Relaxed point defects in Ho6Ni13Ga3 (R-3m)

Each is one defect in a periodic cell, named by the atoms that it adds and removes. Nearby atoms may have rearranged, and its site needn't be the most stable one. Unless it was free, the lattice is the bulk crystal's, which may come from another functional.

One interstitial C atom (CGa6Ho12Ni26), relaxed in r2SCAN with the lattice free:
45
Lattice="-12.3945 0 0 -18.5917 -3.5755 -2.515 37.1835 0.0026 15.0864" pbc="T T T"
Ho -18.62 -1.598 -1.071
Ni -16.535 -2.384 0.843
Ni -8.311 -2.384 0.843
Ho -10.7 -1.018 1.444
Ho -1.752 -1.018 1.444
Ni -6.226 -1.188 1.624
Ni -14.504 -3.563 2.482
Ni -10.343 -3.563 2.482
Ni -4.138 -0.048 2.485
Ni 4.081 -0.048 2.485
Ni -12.423 -2.42 3.367
Ho -8.024 -2.563 3.492
Ho -4.428 -2.563 3.492
Ga 6.168 -0.074 3.766
Ni -0.029 -0.003 3.821
Ni -2.104 -1.211 4.133
Ni 2.046 -1.211 4.133
Ho -0.029 -2.081 6.008
Ga -3.127 -1.806 6.263
Ga 3.07 -1.806 6.263
Ho 6.168 -1.531 6.517
Ni 8.199 -0.018 7.52
Ni 16.532 -0.018 7.52
Ni 4.094 -2.4 8.393
Ni 8.243 -2.4 8.393
Ga -0.029 -3.538 8.759
Ho 10.568 -1.049 9.034
Ho 14.164 -1.049 9.034
Ni 6.168 -1.192 9.159
Ni 2.059 -3.563 10.041
Ni 10.278 -3.563 10.041
Ni 16.482 -0.049 10.043
Ni 20.644 -0.049 10.043
Ni 12.366 -2.423 10.901
Ho 7.892 -2.593 11.081
Ho 16.84 -2.593 11.081
Ni 24.76 -0.033 11.219
Ni 14.451 -1.227 11.682
Ni 22.675 -1.227 11.682
Ho 24.76 -2.013 13.596
Ga 15.464 -1.805 13.806
Ga 21.662 -1.805 13.806
C 24.76 -0.017 15.063
Ni 28.925 -0.017 15.063
Ni 32.99 -0.017 15.063
